Relaxed structures from a DFT study of these cases:
- dicarbonyl(methylcyclopentadienyl)(nitrosyl)molybdenum adsorbed on a full inhibitor layer of acetylacetone (enol) (bound by Hacac + OH* → C5H7O2* + H2O; 3.6 per nm²) on amorphous Al2O3 with 7.2 OH per nm²
- the reaction [C5H7O2]* + Mo(MeCp)(CO)2(NO) → [C5H7O2]Mo(MeCp)(CO)(NO)* + CO (Mo(MeCp)(CO)2(NO) = dicarbonyl(methylcyclopentadienyl)(nitrosyl)molybdenum) at a full inhibitor layer of acetylacetone (enol) (bound by Hacac + OH* → C5H7O2* + H2O; 3.6 per nm²) on amorphous Al2O3 with 7.2 OH per nm²
- the reaction Mo(MeCp)(CO)2(NO) → Mo(MeCp)(CO)(NO)* + CO (Mo(MeCp)(CO)2(NO) = dicarbonyl(methylcyclopentadienyl)(nitrosyl)molybdenum) at a full inhibitor layer of acetylacetone (enol) (bound by Hacac + OH* → C5H7O2* + H2O; 3.6 per nm²) on amorphous Al2O3 with 7.2 OH per nm²
- the reaction O-H* + Mo(MeCp)(CO)2(NO) → O-Mo(CO)2(NO)* + MeCpH (Mo(MeCp)(CO)2(NO) = dicarbonyl(methylcyclopentadienyl)(nitrosyl)molybdenum) at a full inhibitor layer of acetylacetone (enol) (bound by Hacac + OH* → C5H7O2* + H2O; 3.6 per nm²) on amorphous Al2O3 with 7.2 OH per nm²
- dicarbonyl(methylcyclopentadienyl)(nitrosyl)molybdenum adsorbed on a full inhibitor layer of acetylacetone (enol) (bound by Hacac + OH* → C5H7O2* + H2O; 3.6 per nm²), less one molecule per cell, on amorphous Al2O3 with 7.2 OH per nm²
- the reaction O-H* + Mo(MeCp)(CO)2(NO) → O-Mo(CO)2(NO)* + MeCpH (Mo(MeCp)(CO)2(NO) = dicarbonyl(methylcyclopentadienyl)(nitrosyl)molybdenum) at a full inhibitor layer of acetylacetone (enol) (bound by Hacac + OH* → C5H7O2* + H2O; 3.6 per nm²), less one molecule per cell, on amorphous Al2O3 with 7.2 OH per nm²
- the reaction Mo(MeCp)(CO)2(NO) → Mo(MeCp)(CO)(NO)* + CO (Mo(MeCp)(CO)2(NO) = dicarbonyl(methylcyclopentadienyl)(nitrosyl)molybdenum) at a full inhibitor layer of acetylacetone (enol) (bound by Hacac + OH* → C5H7O2* + H2O; 3.6 per nm²), less one molecule per cell, on amorphous Al2O3 with 7.2 OH per nm²
- the reaction [C5H7O2]* + Mo(MeCp)(CO)2(NO) → [C5H7O2]Mo(MeCp)(CO)(NO)* + CO (Mo(MeCp)(CO)2(NO) = dicarbonyl(methylcyclopentadienyl)(nitrosyl)molybdenum) at a full inhibitor layer of acetylacetone (enol) (bound by Hacac + OH* → C5H7O2* + H2O; 3.6 per nm²), less one molecule per cell, on amorphous Al2O3 with 7.2 OH per nm²

They can include metastable forms and reference structures, such as a clean host or a free molecule. Learned potentials proposed many of the starting structures, and made any amorphous part.

A slab (Al36C28H45MoNO68), relaxed in r2SCAN+rVV10 with the first 52 atoms held:
179
Lattice="10.3634 0 0 -0.0736 10.699 0 0 0 32.5" pbc="T T F"
H 0.559 4.656 6
H 9.607 0.713 6.199
H 5.632 10.403 6.731
O 0.467 5.129 6.829
O 9.748 10.666 6.761
H 9.216 6.821 7.071
O 5.081 10.394 7.52
H 5.85 3.325 7.611
H 1.074 0.032 7.696
O 8.667 6.339 7.703
O 9.895 2.857 7.856
O 7.309 9.059 7.923
O 7.394 1.112 8.008
O 5.21 2.731 8.013
O 2.407 3.369 8.13
Al 9.449 4.684 8.081
Al 1.776 5.05 8.104
O 2.843 6.349 8.106
Al 8.641 10.293 8.097
O 1.708 0.529 8.281
Al 1.059 2.227 8.485
Al 5.694 1.061 8.626
O 7.882 4.029 8.639
O 9.609 8.793 8.656
Al 8.473 2.212 8.85
Al 5.698 9.097 8.78
Al 8.071 7.672 8.858
O 3.776 9.044 9.201
Al 3.864 3.176 9.336
O 0.419 4.942 9.326
O 9.387 0.712 9.424
Al 3.141 7.388 9.432
O 4.031 1.361 9.509
O 6.329 7.542 9.528
Al 2.936 10.63 9.5
O 5.972 10.427 9.972
Al 6.879 4.149 10.114
O 0.801 2.328 10.245
O 5.134 4.168 10.174
Al 10.305 8.272 10.16
O 1.593 7.613 10.329
O 9.011 7.104 10.36
O 7.605 2.534 10.503
O 2.728 4.054 10.619
Al 0.226 0.58 10.739
O 4.096 6.629 10.674
Al 0.954 4.024 10.781
O 1.936 10.629 10.955
O 7.274 5.504 11.122
Al 5.875 6.843 11.183
O 9.971 9.604 11.252
Al 4.009 4.947 11.604
Al 5.94 10.153 11.649
Al 8.901 5.899 11.751
O 10.031 4.514 11.937
Al 8.045 1.882 12.104
Al 1.991 7.242 12.058
O 9.753 1.335 12.226
O 6.403 8.488 12.198
O 2.441 5.618 12.537
O 4.412 10.507 12.509
O 6.912 0.626 12.571
O 5.214 5.996 12.594
Al 2.587 10.364 12.637
O 4.616 3.57 12.747
O 0.277 7.396 12.653
Al 10.111 9.116 12.911
O 2.724 8.536 13.026
O 2.389 1.459 13.195
O 7.787 3.158 13.321
Al 0.61 1.328 13.511
O 0.876 10.297 13.495
O 8.574 5.889 13.623
Al 3.546 2.629 13.771
Al 6.081 3.31 13.875
Al 7.087 8.545 13.886
O 8.833 8.549 13.941
Al 5.291 0.218 14.062
Al 9.353 4.208 14.075
Al 2.188 5.292 14.261
Al 5.11 6.141 14.282
O 0.162 2.788 14.391
Al 9.939 6.966 14.392
O 5.046 1.891 14.472
O 0.481 5.421 14.604
H 1.018 3.183 14.735
O 2.623 3.705 14.744
O 3.442 6.54 14.775
O 6.423 7.212 14.777
O 6.581 10.032 14.802
O 5.982 4.731 14.892
Al 2.866 8.264 14.888
O 3.834 9.929 14.944
O 1.011 8.075 15.075
Al 7.449 5.766 15.44
H 1.6 10.626 15.51
O 9.446 0.136 15.643
O 8.495 4.314 15.721
H 3.831 10.085 15.905
Al 7.673 0.217 15.971
O 8.967 6.885 16.045
H 0.778 8.391 15.955
O 7.322 1.841 16.238
H 1.294 1.468 16.251
C 1.299 0.389 16.42
C 10.193 10.649 16.638
O 3.079 8.404 16.726
H 5.218 2.288 16.896
H 1.971 3.384 16.897
H 2.818 5.728 16.945
H 1.052 6.506 16.901
Al 8.155 3.14 17.066
H 0.644 4.496 17.12
O 6.609 6.03 17.056
H 4.515 6.031 17.224
H 1.951 0.154 17.258
H 4.052 3.533 17.344
C 9.358 6.736 17.318
H 3.596 1.819 17.406
O 7.524 9.88 17.43
O 9.731 2.432 17.562
C 4.409 2.533 17.583
C 1.284 3.787 17.643
C 3.515 6.2 17.627
C 0.417 6.941 17.661
C 3.264 7.666 17.788
H 0.659 8.002 17.751
C 9.833 10.071 17.851
C 0.426 2.731 18.222
C 7.12 6.229 18.193
C 8.526 9.74 18.228
C 8.507 6.447 18.335
H 1.869 4.279 18.414
O 7.57 3.677 18.601
H 3.459 5.702 18.591
H 0.641 6.488 18.624
H 0.254 9.976 18.588
H 6.717 1.343 18.73
O 3.065 10.501 18.766
C 4.884 2.426 18.977
H 5.495 7.184 19.092
C 3.281 8.161 19.073
H 5.386 0.386 19.341
C 6.212 6.4 19.345
H 8.915 6.425 19.332
C 5.856 1.374 19.4
C 0.812 2.08 19.385
H 5.661 5.472 19.507
C 3.274 9.53 19.501
H 7.3 8.721 19.63
C 8.212 9.31 19.612
H 1.843 2.178 19.704
H 3.418 7.426 19.856
C 4.602 3.215 20.044
O 9.018 1.486 20.087
H 3.922 4.057 20.058
H 9.036 8.773 20.079
C 10.279 1.365 20.194
H 8.049 10.231 20.184
H 6.736 6.675 20.251
Mo 8.138 3.478 20.574
C 9.831 4.446 20.569
O 0.42 5.105 20.673
C 6.187 1.733 20.813
H 0.88 10.301 20.823
C 3.613 9.754 20.962
H 3.612 0.113 21.206
C 5.403 2.795 21.171
H 4.634 9.414 21.16
C 0.454 0.466 21.269
H 6.733 1.096 21.495
N 7.489 4.863 21.51
H 2.962 9.168 21.614
H 10.022 0.13 21.93
H 1.214 0.992 21.851
H 5.35 3.231 22.161
O 7.125 5.716 22.251
C 8.671 2.859 22.402
O 8.983 2.537 23.464

A slab (Al36C22H37MoNO68), relaxed in r2SCAN+rVV10 with the first 52 atoms held:
165
Lattice="10.3634 0 0 -0.0736 10.699 0 0 0 32.5" pbc="T T F"
H 0.559 4.656 6
H 9.607 0.713 6.199
H 5.632 10.403 6.731
O 0.467 5.129 6.829
O 9.748 10.666 6.761
H 9.216 6.821 7.071
O 5.081 10.394 7.52
H 5.85 3.325 7.611
H 1.074 0.032 7.696
O 8.667 6.339 7.703
O 9.895 2.857 7.856
O 7.309 9.059 7.923
O 7.394 1.112 8.008
O 5.21 2.731 8.013
O 2.407 3.369 8.13
Al 9.449 4.684 8.081
Al 1.776 5.05 8.104
O 2.843 6.349 8.106
Al 8.641 10.293 8.097
O 1.708 0.529 8.281
Al 1.059 2.227 8.485
Al 5.694 1.061 8.626
O 7.882 4.029 8.639
O 9.609 8.793 8.656
Al 8.473 2.212 8.85
Al 5.698 9.097 8.78
Al 8.071 7.672 8.858
O 3.776 9.044 9.201
Al 3.864 3.176 9.336
O 0.419 4.942 9.326
O 9.387 0.712 9.424
Al 3.141 7.388 9.432
O 4.031 1.361 9.509
O 6.329 7.542 9.528
Al 2.936 10.63 9.5
O 5.972 10.427 9.972
Al 6.879 4.149 10.114
O 0.801 2.328 10.245
O 5.134 4.168 10.174
Al 10.305 8.272 10.16
O 1.593 7.613 10.329
O 9.011 7.104 10.36
O 7.605 2.534 10.503
O 2.728 4.054 10.619
Al 0.226 0.58 10.739
O 4.096 6.629 10.674
Al 0.954 4.024 10.781
O 1.936 10.629 10.955
O 7.274 5.504 11.122
Al 5.875 6.843 11.183
O 9.971 9.604 11.252
Al 4.009 4.947 11.604
Al 8.904 5.911 11.74
Al 5.959 10.152 11.653
O 10.028 4.505 11.948
Al 1.966 7.232 12.042
Al 8.044 1.872 12.103
O 9.766 1.36 12.207
O 6.389 8.466 12.188
O 2.435 5.619 12.529
O 4.435 10.517 12.498
O 6.975 0.575 12.582
O 5.207 5.996 12.607
O 0.248 7.389 12.615
O 4.621 3.57 12.749
Al 2.611 10.381 12.662
Al 10.12 9.126 12.917
O 2.681 8.546 12.984
O 2.406 1.482 13.157
O 7.772 3.178 13.287
Al 0.642 1.378 13.458
O 8.57 5.904 13.582
O 0.838 10.341 13.572
Al 3.563 2.629 13.786
Al 6.079 3.323 13.865
Al 7.067 8.5 13.866
O 8.814 8.556 13.926
Al 9.34 4.223 14.003
Al 5.243 0.187 14.106
Al 2.18 5.291 14.25
Al 5.074 6.136 14.298
O 0.141 2.776 14.403
Al 9.906 6.96 14.362
O 5.075 1.889 14.483
O 0.474 5.434 14.587
O 2.622 3.71 14.728
H 0.977 3.17 14.785
O 3.4 6.56 14.786
O 6.416 7.178 14.795
Al 2.795 8.31 14.83
O 6.505 9.93 14.842
O 5.94 4.721 14.934
O 3.681 10.01 14.858
O 0.921 8.117 15.034
Al 7.383 5.739 15.516
H 0.515 8.856 15.51
O 8.475 4.309 15.655
H 3.649 10.291 15.842
O 7.753 1.614 16.039
O 8.941 6.839 16.041
Al 7.522 10.648 16.111
O 9.232 10.045 16.27
H 1.092 0.714 16.57
O 3.015 8.413 16.609
H 1.011 6.301 16.746
Al 8.259 3.025 16.882
H 1.682 4.064 16.85
H 1.486 9.809 17.105
O 3.859 0.248 17.245
O 6.591 6.158 17.165
H 2.312 2.493 17.255
C 9.381 6.711 17.284
C 9.793 10.326 17.412
C 0.865 10.671 17.357
O 9.934 2.834 17.554
H 2.763 6.062 17.56
C 0.467 6.778 17.554
H 0.812 7.81 17.621
C 1.856 3.391 17.686
H 4.473 6.277 17.734
O 6.955 10.023 17.724
C 3.387 8.087 17.791
O 7.159 3.466 18.138
C 3.507 6.634 18.099
C 7.149 6.492 18.247
H 1.29 0.373 18.304
C 0.556 3.054 18.338
H 2.571 3.817 18.386
C 8.548 6.564 18.357
C 3.78 10.461 18.399
H 0.683 6.287 18.5
C 9.119 10.31 18.62
C 3.653 9.076 18.723
C 7.742 10.098 18.739
H 5.802 7.827 19.117
H 3.439 6.423 19.164
H 8.989 6.594 19.343
H 4.929 1.293 19.396
C 6.323 6.91 19.407
C 4 0.732 19.534
H 3.196 1.47 19.484
H 9.684 10.501 19.521
H 5.569 6.168 19.647
C 0.547 2.959 19.735
H 3.792 8.783 19.756
Mo 6.754 3.334 20.012
O 8.674 2.359 20.05
N 5.057 3.914 20.148
H 6.092 9.789 20.068
C 7.15 10.026 20.1
H 1.486 3.167 20.232
O 3.927 4.235 20.341
H 6.937 7.101 20.281
H 4 0.265 20.518
C 9.815 2.616 20.538
H 7.361 0.309 20.561
H 7.687 9.31 20.724
C 7.244 4.608 21.406
C 6.277 2.222 21.601
C 9.985 2.514 22.026
O 7.544 5.43 22.168
H 9.747 1.494 22.339
H 0.627 2.768 22.355
O 5.94 1.553 22.481
H 9.261 3.166 22.52

A slab (Al36C20H38O65), relaxed in r2SCAN+rVV10 with the first 52 atoms held:
159
Lattice="10.3634 0 0 -0.0736 10.699 0 0 0 30" pbc="T T F"
H 0.559 4.656 6
H 9.607 0.713 6.199
H 5.632 10.403 6.731
O 0.467 5.129 6.829
O 9.748 10.666 6.761
H 9.216 6.821 7.071
O 5.081 10.394 7.52
H 5.85 3.325 7.611
H 1.074 0.032 7.696
O 8.667 6.339 7.703
O 9.895 2.857 7.856
O 7.309 9.059 7.923
O 7.394 1.112 8.008
O 5.21 2.731 8.013
O 2.407 3.369 8.13
Al 9.449 4.684 8.081
Al 1.776 5.05 8.104
O 2.843 6.349 8.106
Al 8.641 10.293 8.097
O 1.708 0.529 8.281
Al 1.059 2.227 8.485
Al 5.694 1.061 8.626
O 7.882 4.029 8.639
O 9.609 8.793 8.656
Al 8.473 2.212 8.85
Al 5.698 9.097 8.78
Al 8.071 7.672 8.858
O 3.776 9.044 9.201
Al 3.864 3.176 9.336
O 0.419 4.942 9.326
O 9.387 0.712 9.424
Al 3.141 7.388 9.432
O 4.031 1.361 9.509
O 6.329 7.542 9.528
Al 2.936 10.63 9.5
O 5.972 10.427 9.972
Al 6.879 4.149 10.114
O 0.801 2.328 10.245
O 5.134 4.168 10.174
Al 10.305 8.272 10.16
O 1.593 7.613 10.329
O 9.011 7.104 10.36
O 7.605 2.534 10.503
O 2.728 4.054 10.619
Al 0.226 0.58 10.739
O 4.096 6.629 10.674
Al 0.954 4.024 10.781
O 1.936 10.629 10.955
O 7.274 5.504 11.122
Al 5.875 6.843 11.183
O 9.971 9.604 11.252
Al 4.009 4.947 11.604
Al 5.907 10.121 11.649
Al 8.882 5.947 11.723
O 10.027 4.577 11.922
Al 8.033 1.827 12.087
Al 2.002 7.266 12.06
O 9.724 1.275 12.221
O 6.418 8.442 12.203
O 2.475 5.644 12.534
O 4.409 10.49 12.534
O 6.873 0.594 12.578
O 5.233 5.972 12.605
O 0.278 7.415 12.629
O 4.557 3.528 12.724
Al 2.554 10.412 12.69
Al 10.1 9.119 12.892
O 2.736 8.55 13.037
O 7.729 3.164 13.188
O 2.359 1.38 13.38
O 8.624 5.933 13.591
O 0.835 10.242 13.582
Al 6.058 3.29 13.741
Al 0.327 1.225 13.765
Al 3.541 2.566 13.819
Al 9.573 4.317 13.798
Al 7.116 8.444 13.886
O 0.382 2.983 14.028
O 8.874 8.543 14.003
Al 5.395 0.198 14.059
Al 2.291 5.318 14.259
Al 5.17 6.097 14.302
Al 10.015 7.003 14.391
O 5.107 1.88 14.48
H 1.216 3.261 14.503
O 0.586 5.502 14.547
O 2.745 3.757 14.796
O 3.517 6.554 14.801
O 6.519 7.106 14.84
O 6.706 9.947 14.759
O 6.036 4.651 14.857
Al 2.918 8.294 14.87
O 3.947 9.9 14.988
O 9.35 1.095 15.051
O 1.05 8.092 15.136
O 8.7 4.142 15.443
Al 7.548 5.567 15.367
H 0.623 8.883 15.516
Al 8.007 10.654 15.787
H 3.999 10.068 15.954
O 9.041 6.695 16.064
O 7.393 1.607 16.218
Al 8.987 2.565 16.172
O 9.517 9.717 16.464
O 0.416 2.572 16.729
O 3.203 8.326 16.698
H 6.704 1.745 16.871
H 2.836 3.389 16.935
H 1.487 10.655 16.884
H 0.897 5.579 17.053
O 6.785 5.655 17.113
H 1.097 7.308 17.058
H 2.924 5.801 17.202
C 9.474 6.551 17.291
O 7.151 10.018 17.418
H 4.631 5.984 17.473
C 0.56 6.5 17.541
C 9.94 10.109 17.619
H 2.863 1.853 17.768
C 0.99 2.871 17.831
C 2.478 2.878 17.833
C 3.528 7.77 17.801
C 1.037 10.248 17.791
C 3.649 6.278 17.851
O 3.98 10.669 17.913
O 8.517 2.931 18.003
H 1.499 9.279 17.978
C 7.292 5.971 18.226
C 8.627 6.354 18.362
C 7.709 10.161 18.549
H 1.34 0.201 18.631
H 0.781 6.445 18.604
H 2.878 3.337 18.736
C 9.087 10.366 18.683
H 3.543 5.902 18.868
C 3.735 8.54 18.939
C 3.816 9.97 18.924
C 0.273 3.146 19.001
C 9.244 3.103 19.031
H 5.8 5.005 19.417
C 6.429 5.894 19.446
H 9.061 6.385 19.351
H 5.767 6.765 19.448
H 9.511 10.618 19.645
H 6.181 9.261 19.708
H 6.283 0.312 19.772
C 6.847 10.124 19.765
H 0.817 3.341 19.916
H 3.798 8.035 19.896
H 4.094 0.987 20.213
H 7.478 3.429 20.192
C 8.53 3.203 20.349
C 3.651 10.663 20.268
H 7.024 5.912 20.357
H 2.586 10.694 20.516
H 7.433 10.091 20.682
H 8.6 2.238 20.861
H 8.985 3.951 21
H 4.152 10.124 21.075

A slab (Al36C28H45MoNO68), relaxed in r2SCAN+rVV10 with the first 52 atoms held:
179
Lattice="10.3634 0 0 -0.0736 10.699 0 0 0 32.5" pbc="T T F"
H 0.559 4.656 6
H 9.607 0.713 6.199
H 5.632 10.403 6.731
O 0.467 5.129 6.829
O 9.748 10.666 6.761
H 9.216 6.821 7.071
O 5.081 10.394 7.52
H 5.85 3.325 7.611
H 1.074 0.032 7.696
O 8.667 6.339 7.703
O 9.895 2.857 7.856
O 7.309 9.059 7.923
O 7.394 1.112 8.008
O 5.21 2.731 8.013
O 2.407 3.369 8.13
Al 9.449 4.684 8.081
Al 1.776 5.05 8.104
O 2.843 6.349 8.106
Al 8.641 10.293 8.097
O 1.708 0.529 8.281
Al 1.059 2.227 8.485
Al 5.694 1.061 8.626
O 7.882 4.029 8.639
O 9.609 8.793 8.656
Al 8.473 2.212 8.85
Al 5.698 9.097 8.78
Al 8.071 7.672 8.858
O 3.776 9.044 9.201
Al 3.864 3.176 9.336
O 0.419 4.942 9.326
O 9.387 0.712 9.424
Al 3.141 7.388 9.432
O 4.031 1.361 9.509
O 6.329 7.542 9.528
Al 2.936 10.63 9.5
O 5.972 10.427 9.972
Al 6.879 4.149 10.114
O 0.801 2.328 10.245
O 5.134 4.168 10.174
Al 10.305 8.272 10.16
O 1.593 7.613 10.329
O 9.011 7.104 10.36
O 7.605 2.534 10.503
O 2.728 4.054 10.619
Al 0.226 0.58 10.739
O 4.096 6.629 10.674
Al 0.954 4.024 10.781
O 1.936 10.629 10.955
O 7.274 5.504 11.122
Al 5.875 6.843 11.183
O 9.971 9.604 11.252
Al 4.009 4.947 11.604
Al 5.901 10.11 11.644
Al 8.874 5.951 11.719
O 10.025 4.592 11.908
Al 8.026 1.83 12.086
Al 2.012 7.284 12.077
O 9.713 1.266 12.209
O 6.438 8.439 12.197
O 2.49 5.656 12.533
O 4.401 10.464 12.545
O 6.834 0.62 12.558
O 5.236 5.976 12.61
O 4.552 3.529 12.732
O 0.295 7.437 12.656
Al 2.544 10.401 12.693
Al 10.09 9.127 12.898
O 2.73 8.555 13.089
O 7.717 3.17 13.175
O 2.379 1.359 13.408
O 8.629 5.948 13.582
O 0.835 10.239 13.582
Al 6.056 3.293 13.744
Al 0.314 1.216 13.756
Al 3.539 2.57 13.836
Al 9.597 4.338 13.771
O 0.393 2.986 13.949
Al 7.136 8.441 13.884
Al 5.424 0.212 14.022
O 8.895 8.545 14.044
Al 2.306 5.318 14.253
Al 5.184 6.108 14.308
Al 10.029 7.013 14.411
O 5.103 1.874 14.49
H 1.201 3.248 14.472
O 0.6 5.509 14.507
O 6.726 9.965 14.694
O 2.751 3.766 14.81
O 3.524 6.577 14.809
O 6.536 7.112 14.847
O 6.047 4.657 14.859
Al 2.926 8.286 14.945
O 9.315 1.056 14.981
O 4.034 9.792 15.06
O 1.075 8.094 15.239
O 8.736 4.139 15.41
Al 7.574 5.563 15.358
H 0.661 8.868 15.658
Al 8.032 -0.001 15.791
H 4.279 9.844 15.996
Al 9.038 2.55 16.103
O 9.094 6.647 16.079
O 7.404 1.679 16.162
O 0.492 2.432 16.487
H 2.567 0.969 16.572
O 9.38 9.857 16.682
H 6.706 1.879 16.785
H 3.117 5.544 16.835
H 0.83 5.047 16.886
H 1.252 6.751 16.903
O 3.209 8.298 16.954
H 3.107 2.547 17.106
O 6.838 5.665 17.105
H 4.759 6.015 17.164
O 6.826 10.071 17.218
C 9.575 6.275 17.251
C 2.512 1.679 17.404
C 0.65 5.999 17.399
C 1.097 2.115 17.567
C 3.75 6.016 17.578
H 1.296 9.817 17.783
C 3.344 7.432 17.896
O 8.75 2.862 17.952
C 9.521 9.721 17.957
C 7.385 5.854 18.23
H 2.92 1.233 18.309
O 5.421 2.731 18.255
C 8.76 6.075 18.343
H 0.929 5.895 18.445
C 7.141 9.764 18.413
H 3.753 5.392 18.468
C 0.526 9.469 18.468
H 0.674 8.395 18.612
C 0.48 2.201 18.815
H 5.379 8.691 18.821
C 9.524 2.628 18.945
C 8.463 9.721 18.855
C 5.88 2.102 19.073
H 9.232 5.95 19.308
C 3.128 7.644 19.273
C 6.027 9.411 19.321
H 5.788 6.584 19.42
H 0.663 9.951 19.436
H 5.964 4.849 19.475
C 6.529 5.781 19.454
H 5.401 10.284 19.512
H 1.047 1.961 19.701
H 3.08 6.698 19.8
H 8.672 9.524 19.898
O 3.167 9.944 19.993
O 3.259 3.456 20.141
C 2.919 8.713 20.176
C 8.933 2.8 20.309
H 8.176 3.583 20.291
H 6.372 9.003 20.27
H 7.12 5.886 20.362
H 8.438 1.868 20.598
N 3.25 2.335 20.556
H 9.694 3.013 21.057
H 6.513 0.576 21.445
Mo 3.422 0.828 21.507
H 1.826 7.35 21.453
C 2.391 8.278 21.524
H 1.767 9.069 21.943
C 1.548 0.864 22.022
C 5.711 0.636 22.161
H 3.217 8.114 22.22
H 5.398 2.835 22.393
O 0.48 0.967 22.479
H 5.182 9.2 22.604
C 5.124 1.828 22.672
C 4.976 10.245 22.791
C 4.112 1.468 23.606
C 4.08 0.037 23.692
H 3.518 2.143 24.202
H 3.027 8.923 24.313
C 3.161 9.952 24.642
H 2.175 10.403 24.762
H 3.633 9.923 25.628

A slab (Al36C27H45MoNO67), relaxed in r2SCAN+rVV10 with the first 52 atoms held:
177
Lattice="10.3634 0 0 -0.0736 10.699 0 0 0 32.5" pbc="T T F"
H 0.559 4.656 6
H 9.607 0.713 6.199
H 5.632 10.403 6.731
O 0.467 5.129 6.829
O 9.748 10.666 6.761
H 9.216 6.821 7.071
O 5.081 10.394 7.52
H 5.85 3.325 7.611
H 1.074 0.032 7.696
O 8.667 6.339 7.703
O 9.895 2.857 7.856
O 7.309 9.059 7.923
O 7.394 1.112 8.008
O 5.21 2.731 8.013
O 2.407 3.369 8.13
Al 9.449 4.684 8.081
Al 1.776 5.05 8.104
O 2.843 6.349 8.106
Al 8.641 10.293 8.097
O 1.708 0.529 8.281
Al 1.059 2.227 8.485
Al 5.694 1.061 8.626
O 7.882 4.029 8.639
O 9.609 8.793 8.656
Al 8.473 2.212 8.85
Al 5.698 9.097 8.78
Al 8.071 7.672 8.858
O 3.776 9.044 9.201
Al 3.864 3.176 9.336
O 0.419 4.942 9.326
O 9.387 0.712 9.424
Al 3.141 7.388 9.432
O 4.031 1.361 9.509
O 6.329 7.542 9.528
Al 2.936 10.63 9.5
O 5.972 10.427 9.972
Al 6.879 4.149 10.114
O 0.801 2.328 10.245
O 5.134 4.168 10.174
Al 10.305 8.272 10.16
O 1.593 7.613 10.329
O 9.011 7.104 10.36
O 7.605 2.534 10.503
O 2.728 4.054 10.619
Al 0.226 0.58 10.739
O 4.096 6.629 10.674
Al 0.954 4.024 10.781
O 1.936 10.629 10.955
O 7.274 5.504 11.122
Al 5.875 6.843 11.183
O 9.971 9.604 11.252
Al 4.009 4.947 11.604
Al 5.906 10.109 11.643
Al 8.876 5.95 11.726
O 10.026 4.593 11.913
Al 8.034 1.831 12.083
Al 2.002 7.283 12.076
O 9.717 1.268 12.199
O 6.444 8.439 12.205
O 6.836 0.628 12.548
O 2.478 5.655 12.531
O 4.408 10.462 12.544
O 5.234 5.975 12.605
O 4.556 3.524 12.717
O 0.282 7.432 12.664
Al 2.549 10.404 12.691
Al 10.085 9.127 12.902
O 2.723 8.559 13.081
O 7.733 3.182 13.165
O 2.397 1.353 13.409
O 8.629 5.933 13.606
O 0.825 10.245 13.589
Al 6.064 3.3 13.715
Al 0.298 1.219 13.756
Al 3.555 2.566 13.83
Al 9.577 4.31 13.781
O 0.404 2.986 13.937
Al 7.128 8.444 13.902
Al 5.443 0.221 14.015
O 8.895 8.553 14.07
Al 2.299 5.319 14.25
Al 5.187 6.108 14.302
H 1.224 3.249 14.441
Al 10.028 7.007 14.43
O 5.136 1.884 14.483
O 0.597 5.504 14.545
O 6.743 9.989 14.692
O 2.753 3.763 14.791
O 6.048 4.653 14.832
O 3.527 6.573 14.792
O 9.243 1.084 14.92
O 6.532 7.109 14.857
Al 2.941 8.282 14.933
O 4.044 9.794 15.046
O 1.087 8.1 15.237
O 8.729 4.085 15.432
Al 7.571 5.534 15.362
H 0.684 8.907 15.605
Al 8.048 10.618 15.793
H 4.28 9.837 15.985
O 9.054 6.645 16.1
Al 9.083 2.507 16.16
H 2.758 1.144 16.347
O 0.555 2.25 16.424
O 7.548 1.511 16.499
O 9.611 9.944 16.628
H 3.011 5.564 16.781
O 3.28 8.278 16.925
H 0.859 5.271 17.011
H 1.152 6.997 17.022
H 3.324 2.656 17.056
O 6.814 5.538 17.091
O 7.083 9.666 17.136
C 2.71 1.77 17.241
H 4.683 5.863 17.154
H 7.028 1.621 17.296
C 9.505 6.356 17.304
C 1.299 2.198 17.462
C 3.667 5.964 17.544
C 0.59 6.209 17.509
H 1.536 10.025 17.641
C 3.395 7.408 17.862
C 9.781 9.81 17.898
O 8.97 2.939 18.009
H 3.114 1.241 18.104
C 7.344 5.694 18.229
C 7.439 9.407 18.329
H 3.588 5.339 18.427
C 8.675 6.088 18.372
C 0.812 9.739 18.399
H 0.841 6.132 18.564
H 5.932 7.987 18.643
C 0.813 2.506 18.735
H 1.038 8.716 18.708
C 8.734 9.636 18.797
C 9.839 2.833 18.944
C 3.257 7.654 19.244
C 6.4 8.802 19.195
H 9.136 6.006 19.346
H 0.939 10.375 19.278
H 6.255 4.288 19.382
C 6.522 5.347 19.426
H 5.579 5.895 19.408
H 5.607 9.529 19.377
H 1.474 2.422 19.584
O 3.936 3.414 19.661
H 3.149 6.733 19.803
H 8.974 9.443 19.834
O 3.543 9.967 19.802
H 6.796 8.436 20.141
C 3.194 8.779 20.092
N 3.882 2.329 20.161
C 9.335 3.02 20.341
H 8.641 3.859 20.379
H 7.044 5.564 20.356
H 8.776 2.126 20.634
H 7.09 0.391 20.715
H 10.142 3.155 21.058
Mo 4.061 0.889 21.197
C 6.401 0.567 21.527
C 2.692 8.509 21.487
H 6.276 2.796 21.636
H 2.275 7.51 21.592
H 1.933 9.258 21.732
C 2.274 1.126 21.925
C 5.982 1.833 22.027
H 3.493 8.633 22.218
H 5.791 9.207 22.204
C 5.695 10.276 22.334
O 1.281 1.371 22.489
C 5.101 1.619 23.124
C 4.988 0.205 23.327
H 4.654 2.378 23.747
H 3.998 9.195 24.261
C 4.172 10.254 24.449
H 3.282 0.035 24.623
H 4.751 10.329 25.374
